Relaxed surfaces of RuTe2 (Pa-3)

Miller indices refer to the conventional cell with roughly a = 6.4 Å. A slab's termination, or an adsorbate's site, needn't be the most stable one. Unless it was free, the lattice is the bulk crystal's, which may come from another functional.

A (210) slab (32 Ru and 64 Te atoms), relaxed in r2SCAN with the first 44 atoms held:
96
Lattice="12.883 0 0 0 14.4036 0 0 0 25.9429" pbc="T T F"
Te 4.036 1.787 11.166
Te 10.478 1.787 11.166
Te 5.626 5.397 11.185
Te 12.068 5.397 11.185
Te 5.626 8.989 11.166
Te 12.068 8.989 11.166
Te 4.036 12.599 11.185
Te 10.478 12.599 11.185
Ru 0 2.881 11.531
Ru 6.442 2.881 11.531
Ru 3.221 10.083 11.531
Ru 9.662 10.083 11.531
Te 0.815 0.365 11.878
Te 7.257 0.365 11.878
Te 2.405 3.975 11.896
Te 8.847 3.975 11.896
Te 2.405 7.566 11.878
Te 8.847 7.566 11.878
Te 0.815 11.176 11.896
Te 7.257 11.176 11.896
Ru 3.221 0 12.971
Ru 9.662 0 12.971
Ru 0 7.202 12.971
Ru 6.442 7.202 12.971
Te 5.626 3.227 14.047
Te 12.068 3.227 14.047
Te 4.036 10.429 14.047
Te 10.478 10.429 14.047
Te 4.036 6.837 14.065
Te 10.478 6.837 14.065
Te 5.626 14.039 14.065
Te 12.068 14.039 14.065
Ru 3.221 4.321 14.412
Ru 9.662 4.321 14.412
Ru 0 11.523 14.412
Ru 6.442 11.523 14.412
Te 2.405 1.805 14.758
Te 8.847 1.805 14.758
Te 0.815 5.415 14.776
Te 7.257 5.415 14.776
Te 0.815 9.007 14.758
Te 7.257 9.007 14.758
Te 2.405 12.617 14.776
Te 8.847 12.617 14.776
Ru 0.383 4.222 7.54
Ru 2.838 11.424 7.54
Te 3.175 3.974 8.076
Te 0.046 11.176 8.076
Te 11.925 0.288 8.226
Te 10.671 3.979 8.196
Te 4.179 7.49 8.226
Te 5.432 11.181 8.196
Te 5.58 0.405 8.265
Te 10.524 7.607 8.265
Ru 3.218 1.429 8.762
Ru 9.699 1.514 8.805
Ru 0.003 8.631 8.762
Ru 6.405 8.715 8.805
Te 7.254 2.581 8.988
Te 7.324 6.238 8.981
Te 8.85 9.783 8.988
Te 8.78 13.44 8.981
Te 0.772 2.333 9.125
Te 0.846 6.172 9.068
Te 2.449 9.535 9.125
Te 2.375 13.374 9.068
Ru 9.703 5.768 10.046
Ru 6.4 12.97 10.046
Ru 3.193 5.782 10.075
Ru 0.028 12.984 10.075
Ru 6.479 1.441 15.9
Ru 12.85 1.406 15.859
Ru 3.253 8.608 15.859
Ru 9.625 8.643 15.9
Te 10.435 4.846 16.803
Te 5.669 12.048 16.803
Te 10.511 0.973 16.866
Te 5.593 8.175 16.866
Te 4.084 1.027 16.966
Te 4.044 4.644 16.956
Te 12.02 8.229 16.966
Te 12.059 11.846 16.956
Ru 12.876 5.74 17.15
Ru 3.228 12.942 17.15
Ru 6.511 5.716 17.187
Ru 9.592 12.917 17.187
Te 2.354 6.813 17.656
Te 0.867 14.015 17.656
Te 7.431 3.245 17.762
Te 8.748 6.898 17.764
Te 8.673 10.447 17.762
Te 7.356 14.1 17.764
Te 12.804 3.198 17.876
Te 3.3 10.4 17.876
Ru 10.065 2.947 18.387
Ru 6.039 10.149 18.387
